Relaxed crystal structures

WBi (P4/nmm), relaxed in r2SCAN+rVV10:
{"group": "P4/nmm", "origin": 2, "cell": {"a": 3.235, "c": 18.23}, "sites": [["W", "2c", 0.25, 0.25, 0.045], ["W", "2c", 0.25, 0.25, 0.8782], ["Bi", "2c", 0.25, 0.25, 0.2302], ["Bi", "2c", 0.25, 0.25, 0.422]]}

WBi (Pnma), relaxed in r2SCAN+rVV10:
{"group": "Pnma", "cell": {"a": 7.994, "b": 3.357, "c": 6.594}, "sites": [["W", "4c", 0.0137, 0.25, 0.1435], ["Bi", "4c", 0.1904, 0.25, 0.5511]]}

WBi (P-3m1), relaxed in r2SCAN+rVV10:
{"group": "P-3m1", "cell": {"a": 4.48, "c": 116.919}, "sites": [["W", "2d", "1/3", "2/3", 0.0039], ["W", "2c", 0, 0, 0.0117], ["W", "2d", "2/3", "1/3", 0.0195], ["W", "2d", "1/3", "2/3", 0.0273], ["W", "2c", 0, 0, 0.035], ["W", "2d", "2/3", "1/3", 0.0428], ["W", "2d", "1/3", "2/3", 0.0506], ["W", "2c", 0, 0, 0.0584], ["W", "2d", "2/3", "1/3", 0.0662], ["W", "2d", "1/3", "2/3", 0.074], ["W", "2c", 0, 0, 0.0818], ["W", "2d", "2/3", "1/3", 0.0896], ["W", "2d", "1/3", "2/3", 0.0973], ["W", "2c", 0, 0, 0.1052], ["W", "2d", "2/3", "1/3", 0.113], ["W", "2d", "1/3", "2/3", 0.1209], ["W", "2c", 0, 0, 0.1286], ["W", "2d", "2/3", "1/3", 0.1361], ["W", "2d", "1/3", "2/3", 0.144], ["W", "2c", 0, 0, 0.1509], ["Bi", "2d", "2/3", "1/3", 0.1624], ["Bi", "2c", 0, 0, 0.1791], ["Bi", "2d", "1/3", "2/3", 0.1981], ["Bi", "2c", 0, 0, 0.2132], ["Bi", "2d", "2/3", "1/3", 0.2328], ["Bi", "2d", "1/3", "2/3", 0.2471], ["Bi", "2c", 0, 0, 0.2674], ["Bi", "2d", "2/3", "1/3", 0.2815], ["Bi", "2d", "1/3", "2/3", 0.3021], ["Bi", "2c", 0, 0, 0.3161], ["Bi", "2d", "2/3", "1/3", 0.3368], ["Bi", "2d", "1/3", "2/3", 0.3508], ["Bi", "2c", 0, 0, 0.3716], ["Bi", "2d", "2/3", "1/3", 0.3855], ["Bi", "2d", "1/3", "2/3", 0.4063], ["Bi", "2c", 0, 0, 0.4202], ["Bi", "2d", "2/3", "1/3", 0.441], ["Bi", "2d", "1/3", "2/3", 0.4549], ["Bi", "2c", 0, 0, 0.4757], ["Bi", "2d", "2/3", "1/3", 0.4896]]}

WBi (P4/nmm), relaxed in r2SCAN+rVV10:
{"group": "P4/nmm", "origin": 2, "cell": {"a": 3.19, "c": 192.092}, "sites": [["W", "2c", 0.25, 0.25, 0.0041], ["W", "2c", 0.75, 0.75, 0.0123], ["W", "2c", 0.25, 0.25, 0.0204], ["W", "2c", 0.75, 0.75, 0.0286], ["W", "2c", 0.25, 0.25, 0.0368], ["W", "2c", 0.75, 0.75, 0.045], ["W", "2c", 0.25, 0.25, 0.0531], ["W", "2c", 0.75, 0.75, 0.0613], ["W", "2c", 0.25, 0.25, 0.0695], ["W", "2c", 0.75, 0.75, 0.0777], ["W", "2c", 0.25, 0.25, 0.0858], ["W", "2c", 0.75, 0.75, 0.094], ["W", "2c", 0.25, 0.25, 0.1022], ["W", "2c", 0.75, 0.75, 0.1103], ["W", "2c", 0.25, 0.25, 0.1185], ["W", "2c", 0.75, 0.75, 0.1267], ["W", "2c", 0.25, 0.25, 0.1349], ["W", "2c", 0.75, 0.75, 0.1429], ["W", "2c", 0.25, 0.25, 0.1513], ["W", "2c", 0.75, 0.75, 0.1588], ["Bi", "2c", 0.25, 0.25, 0.1693], ["Bi", "2c", 0.25, 0.25, 0.1883], ["Bi", "2c", 0.25, 0.25, 0.2045], ["Bi", "2c", 0.25, 0.25, 0.2219], ["Bi", "2c", 0.25, 0.25, 0.2386], ["Bi", "2c", 0.25, 0.25, 0.2556], ["Bi", "2c", 0.25, 0.25, 0.2724], ["Bi", "2c", 0.25, 0.25, 0.2893], ["Bi", "2c", 0.25, 0.25, 0.3061], ["Bi", "2c", 0.25, 0.25, 0.323], ["Bi", "2c", 0.25, 0.25, 0.3399], ["Bi", "2c", 0.25, 0.25, 0.3568], ["Bi", "2c", 0.25, 0.25, 0.3737], ["Bi", "2c", 0.25, 0.25, 0.3905], ["Bi", "2c", 0.25, 0.25, 0.4075], ["Bi", "2c", 0.25, 0.25, 0.4242], ["Bi", "2c", 0.25, 0.25, 0.4413], ["Bi", "2c", 0.25, 0.25, 0.458], ["Bi", "2c", 0.25, 0.25, 0.4752], ["Bi", "2c", 0.25, 0.25, 0.4915]]}

WBi (Pmma), relaxed in r2SCAN+rVV10:
{"group": "Pmma", "cell": {"a": 4.459, "b": 3.192, "c": 138.793}, "sites": [["W", "2e", 0.25, 0, 0.008], ["W", "2f", 0.75, 0.5, 0.008], ["W", "2e", 0.75, 0, 0.0241], ["W", "2f", 0.25, 0.5, 0.0241], ["W", "2e", 0.25, 0, 0.0402], ["W", "2f", 0.75, 0.5, 0.0401], ["W", "2e", 0.75, 0, 0.0562], ["W", "2f", 0.25, 0.5, 0.0562], ["W", "2e", 0.25, 0, 0.0723], ["W", "2f", 0.75, 0.5, 0.0723], ["W", "2e", 0.75, 0, 0.0883], ["W", "2f", 0.25, 0.5, 0.0883], ["W", "2e", 0.25, 0, 0.1044], ["W", "2f", 0.75, 0.5, 0.1044], ["W", "2e", 0.75, 0, 0.1205], ["W", "2f", 0.25, 0.5, 0.1204], ["W", "2e", 0.25, 0, 0.1364], ["W", "2f", 0.75, 0.5, 0.1366], ["W", "2e", 0.75, 0, 0.1526], ["W", "2f", 0.25, 0.5, 0.1521], ["Bi", "2e", 0.25, 0, 0.1692], ["Bi", "2e", 0.75, 0, 0.1887], ["Bi", "2e", 0.25, 0, 0.2042], ["Bi", "2e", 0.75, 0, 0.2224], ["Bi", "2e", 0.25, 0, 0.2386], ["Bi", "2e", 0.75, 0, 0.2558], ["Bi", "2e", 0.25, 0, 0.2726], ["Bi", "2e", 0.75, 0, 0.2893], ["Bi", "2e", 0.25, 0, 0.3065], ["Bi", "2e", 0.75, 0, 0.323], ["Bi", "2e", 0.25, 0, 0.3401], ["Bi", "2e", 0.75, 0, 0.3568], ["Bi", "2e", 0.25, 0, 0.3737], ["Bi", "2e", 0.75, 0, 0.3906], ["Bi", "2e", 0.25, 0, 0.4073], ["Bi", "2e", 0.75, 0, 0.4243], ["Bi", "2e", 0.25, 0, 0.441], ["Bi", "2e", 0.75, 0, 0.4579], ["Bi", "2e", 0.25, 0, 0.4748], ["Bi", "2e", 0.75, 0, 0.4915]]}

WBi (P2/m), relaxed in r2SCAN+rVV10:
{"group": "P2/m", "cell": {"a": 4.523, "b": 4.514, "c": 97.202, "beta": 86.9}, "sites": [["W", "2m", 0.2407, 0, 0.008], ["W", "2n", 0.7407, 0.5, 0.008], ["W", "2m", 0.722, 0, 0.0243], ["W", "2n", 0.222, 0.5, 0.0242], ["W", "2m", 0.2034, 0, 0.0404], ["W", "2n", 0.7034, 0.5, 0.0404], ["W", "2m", 0.6846, 0, 0.0566], ["W", "2n", 0.1846, 0.5, 0.0565], ["W", "2m", 0.1659, 0, 0.0727], ["W", "2n", 0.6659, 0.5, 0.0727], ["W", "2m", 0.6472, 0, 0.0889], ["W", "2n", 0.1472, 0.5, 0.0888], ["W", "2m", 0.1283, 0, 0.1051], ["W", "2n", 0.6284, 0.5, 0.1051], ["W", "2m", 0.6098, 0, 0.121], ["W", "2n", 0.11, 0.5, 0.1209], ["W", "2m", 0.0909, 0, 0.1375], ["W", "2n", 0.5905, 0.5, 0.1375], ["W", "2m", 0.5741, 0, 0.1525], ["W", "2n", 0.0729, 0.5, 0.1522], ["Bi", "2m", 0.0513, 0, 0.1731], ["Bi", "2n", 0.5509, 0.5, 0.1731], ["Bi", "2m", 0.526, 0, 0.2095], ["Bi", "2n", 0.9934, 0.5, 0.2048], ["Bi", "2m", 0.4889, 0, 0.2404], ["Bi", "2n", 1.0248, 0.5, 0.2413], ["Bi", "2m", 0.5404, 0, 0.2771], ["Bi", "2n", 1.0056, 0.5, 0.2731], ["Bi", "2m", 0.5075, 0, 0.3083], ["Bi", "2n", 1.0385, 0.5, 0.3112], ["Bi", "2m", 0.5439, 0, 0.346], ["Bi", "2n", 1.0157, 0.5, 0.3423], ["Bi", "2m", 0.5129, 0, 0.377], ["Bi", "2n", 1.0385, 0.5, 0.3805], ["Bi", "2m", 0.5326, 0, 0.4152], ["Bi", "2n", 1.0089, 0.5, 0.4116], ["Bi", "2m", 0.5017, 0, 0.4462], ["Bi", "2n", 1.0244, 0.5, 0.4499], ["Bi", "2m", 0.5157, 0, 0.4845], ["Bi", "2n", 0.9934, 0.5, 0.4808]]}

WBi (P-4m2), relaxed in r2SCAN+rVV10:
{"group": "P-4m2", "cell": {"a": 3.19, "c": 191.89}, "sites": [["W", "2g", 0, 0.5, 0.0041], ["W", "2g", 0.5, 0, 0.0123], ["W", "2g", 0, 0.5, 0.0205], ["W", "2g", 0.5, 0, 0.0286], ["W", "2g", 0, 0.5, 0.0368], ["W", "2g", 0.5, 0, 0.045], ["W", "2g", 0, 0.5, 0.0532], ["W", "2g", 0.5, 0, 0.0614], ["W", "2g", 0, 0.5, 0.0696], ["W", "2g", 0.5, 0, 0.0777], ["W", "2g", 0, 0.5, 0.0859], ["W", "2g", 0.5, 0, 0.0941], ["W", "2g", 0, 0.5, 0.1023], ["W", "2g", 0.5, 0, 0.1105], ["W", "2g", 0, 0.5, 0.1187], ["W", "2g", 0.5, 0, 0.1268], ["W", "2g", 0, 0.5, 0.1351], ["W", "2g", 0.5, 0, 0.1431], ["W", "2g", 0, 0.5, 0.1515], ["W", "2g", 0.5, 0, 0.159], ["Bi", "2g", 0, 0.5, 0.1695], ["Bi", "2e", 0, 0, 0.1877], ["Bi", "2e", 0, 0, 0.2039], ["Bi", "2e", 0, 0, 0.2213], ["Bi", "2e", 0, 0, 0.238], ["Bi", "2e", 0, 0, 0.255], ["Bi", "2e", 0, 0, 0.2719], ["Bi", "2e", 0, 0, 0.2888], ["Bi", "2e", 0, 0, 0.3056], ["Bi", "2e", 0, 0, 0.3226], ["Bi", "2e", 0, 0, 0.3395], ["Bi", "2e", 0, 0, 0.3564], ["Bi", "2e", 0, 0, 0.3733], ["Bi", "2e", 0, 0, 0.3902], ["Bi", "2e", 0, 0, 0.407], ["Bi", "2e", 0, 0, 0.424], ["Bi", "2e", 0, 0, 0.4408], ["Bi", "2e", 0, 0, 0.4578], ["Bi", "2e", 0, 0, 0.4746], ["Bi", "2e", 0, 0, 0.4916]]}

WBi (P-3m1), relaxed in r2SCAN+rVV10:
{"group": "P-3m1", "cell": {"a": 4.478, "c": 118.558}, "sites": [["W", "2d", "1/3", "2/3", 0.0038], ["W", "2c", 0, 0, 0.0116], ["W", "2d", "2/3", "1/3", 0.0192], ["W", "2d", "1/3", "2/3", 0.0269], ["W", "2c", 0, 0, 0.0346], ["W", "2d", "2/3", "1/3", 0.0423], ["W", "2d", "1/3", "2/3", 0.0499], ["W", "2c", 0, 0, 0.0576], ["W", "2d", "2/3", "1/3", 0.0653], ["W", "2d", "1/3", "2/3", 0.073], ["W", "2c", 0, 0, 0.0807], ["W", "2d", "2/3", "1/3", 0.0884], ["W", "2d", "1/3", "2/3", 0.096], ["W", "2c", 0, 0, 0.1038], ["W", "2d", "2/3", "1/3", 0.1114], ["W", "2d", "1/3", "2/3", 0.1193], ["W", "2c", 0, 0, 0.1269], ["W", "2d", "2/3", "1/3", 0.1344], ["W", "2d", "1/3", "2/3", 0.1425], ["W", "2c", 0, 0, 0.1483], ["Bi", "2d", "2/3", "1/3", 0.1599], ["Bi", "2d", "1/3", "2/3", 0.1843], ["Bi", "2d", "2/3", "1/3", 0.1981], ["Bi", "2c", 0, 0, 0.2189], ["Bi", "2d", "1/3", "2/3", 0.2326], ["Bi", "2d", "2/3", "1/3", 0.2532], ["Bi", "2c", 0, 0, 0.267], ["Bi", "2d", "1/3", "2/3", 0.2875], ["Bi", "2d", "2/3", "1/3", 0.3013], ["Bi", "2c", 0, 0, 0.3218], ["Bi", "2d", "1/3", "2/3", 0.3356], ["Bi", "2d", "2/3", "1/3", 0.3561], ["Bi", "2c", 0, 0, 0.3698], ["Bi", "2d", "1/3", "2/3", 0.3904], ["Bi", "2d", "2/3", "1/3", 0.4041], ["Bi", "2c", 0, 0, 0.4246], ["Bi", "2d", "1/3", "2/3", 0.4384], ["Bi", "2d", "2/3", "1/3", 0.4589], ["Bi", "2c", 0, 0, 0.4726], ["Bi", "2d", "1/3", "2/3", 0.4931]]}

WBi (P3m1), relaxed in r2SCAN+rVV10:
{"group": "P3m1", "cell": {"a": 4.478, "c": 118.243}, "sites": [["W", "1b", "1/3", "2/3", 0.0039], ["W", "1a", 0, 0, 0.0117], ["W", "1c", "2/3", "1/3", 0.0193], ["W", "1b", "1/3", "2/3", 0.0271], ["W", "1a", 0, 0, 0.0347], ["W", "1c", "2/3", "1/3", 0.0424], ["W", "1b", "1/3", "2/3", 0.0501], ["W", "1a", 0, 0, 0.0579], ["W", "1c", "2/3", "1/3", 0.0656], ["W", "1b", "1/3", "2/3", 0.0733], ["W", "1a", 0, 0, 0.081], ["W", "1c", "2/3", "1/3", 0.0887], ["W", "1b", "1/3", "2/3", 0.0963], ["W", "1a", 0, 0, 0.1041], ["W", "1c", "2/3", "1/3", 0.1118], ["W", "1b", "1/3", "2/3", 0.1197], ["W", "1a", 0, 0, 0.1273], ["W", "1c", "2/3", "1/3", 0.1349], ["W", "1b", "1/3", "2/3", 0.143], ["W", "1a", 0, 0, 0.1487], ["W", "1a", 0, 0, 0.8513], ["W", "1c", "2/3", "1/3", 0.8572], ["W", "1b", "1/3", "2/3", 0.8654], ["W", "1a", 0, 0, 0.8728], ["W", "1c", "2/3", "1/3", 0.8804], ["W", "1b", "1/3", "2/3", 0.8884], ["W", "1a", 0, 0, 0.896], ["W", "1c", "2/3", "1/3", 0.9038], ["W", "1b", "1/3", "2/3", 0.9115], ["W", "1a", 0, 0, 0.9192], ["W", "1c", "2/3", "1/3", 0.9268], ["W", "1b", "1/3", "2/3", 0.9346], ["W", "1a", 0, 0, 0.9423], ["W", "1c", "2/3", "1/3", 0.95], ["W", "1b", "1/3", "2/3", 0.9577], ["W", "1a", 0, 0, 0.9654], ["W", "1c", "2/3", "1/3", 0.9731], ["W", "1b", "1/3", "2/3", 0.9808], ["W", "1a", 0, 0, 0.9885], ["W", "1c", "2/3", "1/3", 0.9962], ["Bi", "1c", "2/3", "1/3", 0.1605], ["Bi", "1b", "1/3", "2/3", 0.1837], ["Bi", "1a", 0, 0, 0.1976], ["Bi", "1c", "2/3", "1/3", 0.2185], ["Bi", "1b", "1/3", "2/3", 0.2323], ["Bi", "1a", 0, 0, 0.253], ["Bi", "1c", "2/3", "1/3", 0.2668], ["Bi", "1b", "1/3", "2/3", 0.2874], ["Bi", "1a", 0, 0, 0.3012], ["Bi", "1c", "2/3", "1/3", 0.3217], ["Bi", "1b", "1/3", "2/3", 0.3355], ["Bi", "1a", 0, 0, 0.3561], ["Bi", "1c", "2/3", "1/3", 0.3699], ["Bi", "1b", "1/3", "2/3", 0.3904], ["Bi", "1a", 0, 0, 0.4042], ["Bi", "1c", "2/3", "1/3", 0.4248], ["Bi", "1b", "1/3", "2/3", 0.4385], ["Bi", "1a", 0, 0, 0.4591], ["Bi", "1c", "2/3", "1/3", 0.4729], ["Bi", "1b", "1/3", "2/3", 0.4934], ["Bi", "1a", 0, 0, 0.5072], ["Bi", "1c", "2/3", "1/3", 0.5278], ["Bi", "1b", "1/3", "2/3", 0.5415], ["Bi", "1a", 0, 0, 0.5621], ["Bi", "1c", "2/3", "1/3", 0.5759], ["Bi", "1b", "1/3", "2/3", 0.5964], ["Bi", "1a", 0, 0, 0.6102], ["Bi", "1c", "2/3", "1/3", 0.6308], ["Bi", "1b", "1/3", "2/3", 0.6446], ["Bi", "1a", 0, 0, 0.6651], ["Bi", "1c", "2/3", "1/3", 0.6789], ["Bi", "1b", "1/3", "2/3", 0.6994], ["Bi", "1a", 0, 0, 0.7132], ["Bi", "1c", "2/3", "1/3", 0.7338], ["Bi", "1b", "1/3", "2/3", 0.7476], ["Bi", "1a", 0, 0, 0.7681], ["Bi", "1c", "2/3", "1/3", 0.7819], ["Bi", "1b", "1/3", "2/3", 0.8027], ["Bi", "1a", 0, 0, 0.8167], ["Bi", "1b", "1/3", "2/3", 0.8399]]}

WBi (P63/m), relaxed in r2SCAN+rVV10:
{"group": "P6_3/m", "cell": {"a": 9.061, "c": 4.441}, "sites": [["W", "6h", 0.1913, 0.056, 0.75], ["Bi", "6h", 0.4339, 0.126, 0.25]]}
